Relaxed structures: In0.875Ga0.125As/Al0.25Ga0.75Sb on GaSb(001)

Each layer is strained to the substrate's lattice, and an alloy is one quasirandom cell.

A superlattice of the two layers (Al7As24Ga20In21Sb24), relaxed in r2SCAN:
96
Lattice="8.6394 0 0 0 8.6394 0 0 0 36.2632" pbc="T T T"
In 4.324 0.005 0.71
In 8.635 0.005 0.708
Ga 4.323 4.315 0.707
In 8.635 4.315 0.708
As 2.259 4.307 2.127
As 6.38 4.314 2.123
As 2.159 0.014 2.214
As 6.48 0.006 2.212
In 2.179 2.18 3.721
In 6.461 2.181 3.695
In 2.178 6.461 3.672
In 6.461 6.459 3.674
As 4.339 2.159 5.246
As 8.621 2.169 5.214
As 4.32 6.48 5.196
As 8.638 6.468 5.165
In 4.343 4.342 6.723
In 8.615 4.341 6.713
In 4.342 8.616 6.73
In 8.613 8.615 6.721
As 2.166 -0.001 8.207
As 2.158 4.321 8.178
As 6.481 4.418 8.269
As 6.467 8.534 8.299
In 2.182 2.178 9.695
In 6.463 2.174 9.695
In 2.176 6.463 9.694
Ga 6.461 6.456 9.697
As 4.416 6.385 11.149
As 8.538 6.478 11.067
As 0.002 2.157 11.157
As 4.324 2.255 11.238
Ga 4.344 4.339 12.602
In 8.622 4.342 12.611
In 4.342 8.617 12.615
In 8.619 8.613 12.616
As 2.266 4.344 13.997
As 6.378 4.324 14.039
As 2.162 8.621 14.095
As 6.479 8.637 14.14
In 2.185 2.189 15.55
In 6.457 2.189 15.592
In 2.186 6.455 15.59
In 6.457 6.453 15.601
As 0.01 2.187 17.081
As 4.312 2.164 17.13
As 0.002 6.455 17.099
As 4.32 6.477 17.148
Al 0.002 0.005 18.361
Ga 4.321 0.004 18.441
Ga 0.001 4.317 18.429
Ga 4.32 4.316 18.446
Sb 2.146 0.003 19.937
Sb 6.494 0.005 19.944
Sb 2.156 4.319 19.958
Sb 6.484 4.317 19.964
Al 2.158 2.155 21.488
Ga 6.483 2.156 21.489
Al 2.158 6.487 21.484
Ga 6.483 6.486 21.478
Sb 4.329 2.158 23.025
Sb 8.632 2.159 23.031
Sb 4.333 6.482 23.017
Sb 8.628 6.482 23.023
Ga 4.33 4.324 24.549
Ga 8.631 4.324 24.555
Ga 4.33 8.636 24.555
Ga 8.631 8.636 24.558
Sb 6.48 0 26.092
Sb 2.163 4.328 26.072
Sb 6.479 4.32 26.09
Sb 2.161 8.631 26.074
Al 2.158 2.161 27.612
Ga 6.479 2.161 27.618
Ga 2.16 6.479 27.611
Ga 6.48 6.479 27.616
Sb 4.328 2.158 29.147
Sb 4.322 6.482 29.14
Sb 8.638 6.481 29.146
Sb 8.63 2.158 29.155
Ga 4.326 4.323 30.665
Ga 8.634 4.323 30.671
Ga 4.326 8.637 30.675
Al 8.633 8.637 30.711
Sb 2.189 -0.001 32.227
Sb 2.164 4.321 32.182
Sb 6.475 4.324 32.199
Sb 6.448 8.636 32.247
Al 2.185 2.18 33.749
Ga 6.45 2.182 33.753
Al 2.185 6.46 33.752
Ga 6.45 6.458 33.761
Sb 8.632 2.161 35.222
Sb 8.634 6.479 35.232
Sb 4.325 2.251 35.323
Sb 4.323 6.387 35.332
